Relaxed crystal structures

YVO2(SeO3)2 (Aem2), relaxed in r2SCAN+rVV10:
{"group": "Aem2", "cell": {"a": 10.442, "b": 7.255, "c": 7.951}, "sites": [["Y", "4a", 0, 0, 0], ["V", "4b", 0.5, 0, 0.0143], ["Se", "4c", 0.2058, 0.25, 0.3124], ["Se", "4c", 0.2747, 0.25, 0.8512], ["O", "4b", 0.5, 0, 0.2159], ["O", "4c", 0.1209, 0.25, 0.9214], ["O", "4c", 0.1397, 0.25, 0.5128], ["O", "4c", 0.4652, 0.25, 0.4771], ["O", "8d", 0.1146, 0.0701, 0.2431], ["O", "8d", 0.3227, 0.0632, 0.9707]]}

YVO2(SeO3)2 (Aem2), relaxed in HSE06+D3:
{"group": "Aem2", "cell": {"a": 10.456, "b": 7.174, "c": 7.997}, "sites": [["Y", "4a", 0, 0, 0], ["V", "4b", 0.5, 0, 0.0072], ["Se", "4c", 0.2042, 0.25, 0.3107], ["Se", "4c", 0.2729, 0.25, 0.8489], ["O", "4b", 0.5, 0, 0.2038], ["O", "4c", 0.1221, 0.25, 0.9252], ["O", "4c", 0.1391, 0.25, 0.5085], ["O", "4c", 0.4661, 0.25, 0.4675], ["O", "8d", 0.1139, 0.0692, 0.2426], ["O", "8d", 0.3239, 0.0624, 0.9631]]}

RbGa(SeO4)2 (P321), relaxed in r2SCAN+rVV10:
{"group": "P321", "cell": {"a": 4.956, "c": 8.46}, "sites": [["Rb", "1a", 0, 0, 0], ["Ga", "1b", 0, 0, 0.5], ["Se", "2d", "1/3", "2/3", 0.2858], ["O", "2d", "1/3", "2/3", 0.0951], ["O", "6g", 0.0487, 0.7224, 0.3485]]}

TlGa(SeO4)2 (P321), relaxed in r2SCAN+rVV10:
{"group": "P321", "cell": {"a": 4.927, "c": 8.473}, "sites": [["Tl", "1a", 0, 0, 0], ["Ga", "1b", 0, 0, 0.5], ["Se", "2d", "1/3", "2/3", 0.2857], ["O", "2d", "1/3", "2/3", 0.0947], ["O", "6g", 0.0441, 0.7175, 0.3486]]}

RbAl(SeO4)2 (P-3m1), relaxed in r2SCAN+rVV10:
{"group": "P-3m1", "cell": {"a": 5.246, "c": 7.744}, "sites": [["Rb", "1a", 0, 0, 0], ["Al", "1b", 0, 0, 0.5], ["Se", "2d", "1/3", "2/3", 0.283], ["O", "2d", "1/3", "2/3", 0.0752], ["O", "6i", 0.1629, 0.8371, 0.3511]]}
